Relaxed surfaces of AlNi12O26 (R-3)

Miller indices refer to the conventional cell with roughly a = 10.0 Å, c = 13.8 Å. A slab's termination, or an adsorbate's site, needn't be the most stable one. Unless it was free, the lattice is the bulk crystal's, which may come from another functional.

A (0001) slab (3 Al, 36 Ni and 78 O atoms), relaxed in r2SCAN:
117
Lattice="10.0308 0 0 -5.0154 8.6869 0 0 0 24.9004" pbc="T T F"
O 0 0 7.01
O 7.332 0.679 7.014
O 4.629 1.347 7.018
O 1.937 1.998 7.014
O -0.772 2.672 7.009
O 6.55 3.336 7.018
O 3.867 4.005 7.018
O 1.186 4.651 7.003
O -1.58 5.335 7.003
O 5.777 6.01 7.014
O 3.087 6.683 7.009
O 0.395 7.388 7.003
O -2.315 8.019 7.009
Ni 0.771 3.122 7.949
Al 0 5.791 7.928
Ni -2.697 6.459 7.949
Ni 1.927 7.793 7.949
Ni 1.543 0.446 7.951
Ni 8.873 1.114 7.951
Ni 6.172 1.781 7.955
Ni 3.472 2.451 7.955
Ni -1.926 3.788 7.951
Ni 5.402 4.455 7.955
Ni 2.698 5.124 7.951
Ni 4.63 7.127 7.951
Ni -0.771 8.461 7.951
O 5.785 0.219 8.887
O 3.079 0.896 8.884
O 0.387 1.552 8.881
O 7.715 2.219 8.884
O 5.015 2.896 8.892
O 2.312 3.567 8.887
O -0.392 4.203 8.879
O 6.949 4.901 8.887
O 4.252 5.572 8.884
O 1.572 6.246 8.879
O -1.18 6.925 8.879
O -3.865 7.576 8.881
O 3.478 8.246 8.881
O 1.536 0.44 11.518
O 8.882 1.11 11.518
O 6.198 1.759 11.513
O 3.44 2.44 11.513
O 0.763 3.115 11.515
O -1.931 3.787 11.512
O 5.409 4.488 11.513
O 2.701 5.121 11.512
O 0 5.791 11.509
O -2.699 6.469 11.515
O 4.629 7.137 11.518
O 1.936 7.79 11.515
O -0.77 8.465 11.512
Ni -0.386 4.232 12.448
Ni 1.543 6.237 12.448
Ni -1.158 6.905 12.448
Ni 5.787 0.226 12.45
Ni 3.089 0.892 12.45
Ni 0.386 1.559 12.452
Ni 7.714 2.229 12.45
Al 5.015 2.896 12.45
Ni 2.317 3.563 12.45
Ni 6.942 4.899 12.45
Ni 4.244 5.566 12.45
Ni -3.858 7.573 12.452
Ni 3.472 8.241 12.452
O 0 0 13.391
O 7.33 0.67 13.389
O 4.622 1.303 13.388
O 1.931 2.004 13.389
O -0.763 2.677 13.386
O 6.591 3.351 13.388
O 3.833 4.032 13.388
O 1.149 4.681 13.382
O -1.536 5.351 13.382
O 5.786 6.013 13.389
O 3.079 6.688 13.386
O 0.387 7.342 13.382
O -2.316 8.009 13.386
O 5.779 0.219 16.016
O 3.082 0.89 16.013
O 0.392 1.589 16.021
O 7.719 2.224 16.013
O 5.015 2.896 16.008
O 2.315 3.572 16.016
O -0.387 4.24 16.019
O 6.951 4.895 16.016
O 4.245 5.573 16.013
O 1.537 6.232 16.019
O -1.15 6.902 16.019
O -3.836 7.553 16.021
O 3.444 8.232 16.021
Ni 7.333 0.667 16.95
Ni 4.629 1.336 16.945
Ni 1.926 2.003 16.95
Ni 6.559 3.34 16.945
Ni 3.858 4.01 16.945
Ni 1.158 4.678 16.95
Ni -1.543 5.345 16.95
Ni 5.787 6.017 16.95
Ni 0.385 7.351 16.95
Al 0 0 16.973
Ni -0.771 2.67 16.951
Ni 3.089 6.685 16.951
Ni -2.318 8.02 16.951
O 1.58 0.457 17.897
O 8.845 1.14 17.897
O 6.164 1.787 17.883
O 3.481 2.456 17.883
O 0.772 3.119 17.892
O -1.937 3.793 17.887
O 5.402 4.445 17.883
O 2.699 5.113 17.887
O 0 5.791 17.89
O -2.7 6.459 17.892
O 4.621 7.09 17.897
O 1.928 7.796 17.892
O -0.762 8.468 17.887
